Relaxed point defects in Ca2CuAsTe (P63/mmc)

Each is one defect in a periodic cell, named by the atoms that it adds and removes. Nearby atoms may have rearranged, and its site needn't be the most stable one. Unless it was free, the lattice is the bulk crystal's, which may come from another functional.

One Te vacancy (As14Ca28Cu14Te13), relaxed in r2SCAN+rVV10:
69
Lattice="-8.4886 -7.3514 0 10.6108 -3.6757 0 0 0 15.4168" pbc="T T T"
Te 0.01 -7.39 0.002
Te -4.283 -7.341 0.002
Te -2.094 -3.648 0.002
Ca -2.14 -8.577 1.917
Ca 2.12 -8.634 1.901
Ca -4.235 -4.885 1.917
Ca 0.009 -4.917 1.917
Ca 4.244 -4.901 1.908
Ca 8.54 -4.874 1.901
Ca 2.073 -1.195 1.901
Cu 0 0 3.73
As -0.006 -9.801 3.843
Cu 0 -7.357 3.844
Cu 4.247 -7.35 3.841
Cu -4.249 -7.348 3.844
As -6.363 -6.121 3.843
As -2.122 -6.126 3.845
As 2.124 -6.134 3.836
As 6.373 -6.121 3.836
Cu -2.117 -3.673 3.844
Cu 2.121 -3.679 3.841
Cu 6.364 -3.674 3.841
As 0.003 -2.456 3.843
As 4.236 -2.448 3.836
Ca -2.13 -8.576 5.799
Ca 2.121 -8.594 5.785
Ca -4.24 -4.894 5.799
Ca 0.003 -4.908 5.799
Ca 4.244 -4.901 5.795
Ca 8.504 -4.893 5.785
Ca 2.108 -1.216 5.785
Te 0.001 -7.358 7.71
Te 4.239 -7.355 7.707
Te -4.25 -7.349 7.71
Te -2.117 -3.672 7.71
Te 2.122 -3.669 7.707
Te 6.373 -3.678 7.707
Te 0 0 7.708
Ca 0.014 -9.811 9.632
Ca -6.382 -6.134 9.632
Ca -2.122 -6.126 9.622
Ca 2.119 -6.119 9.617
Ca 6.362 -6.133 9.617
Ca 4.252 -2.451 9.617
Ca 0.001 -2.433 9.632
As -2.114 -8.579 11.581
As 2.12 -8.571 11.573
Cu -4.242 -7.353 11.576
Cu 4.239 -7.354 11.572
Cu 0.001 -7.348 11.576
As -4.251 -4.906 11.581
As -0.002 -4.893 11.581
As 4.244 -4.901 11.572
As 8.485 -4.906 11.573
Cu -2.125 -3.677 11.576
Cu 2.122 -3.67 11.572
Cu 6.372 -3.679 11.572
As 2.128 -1.226 11.573
Cu 0 0 11.687
Ca 0.049 -9.832 13.516
Ca -6.418 -6.153 13.516
Ca -2.122 -6.126 13.509
Ca 2.113 -6.11 13.5
Ca 6.357 -6.142 13.5
Ca 4.263 -2.45 13.5
Ca 0.002 -2.393 13.516
Te 4.216 -7.379 15.415
Te 6.405 -3.686 15.415
Te 2.112 -3.637 15.415
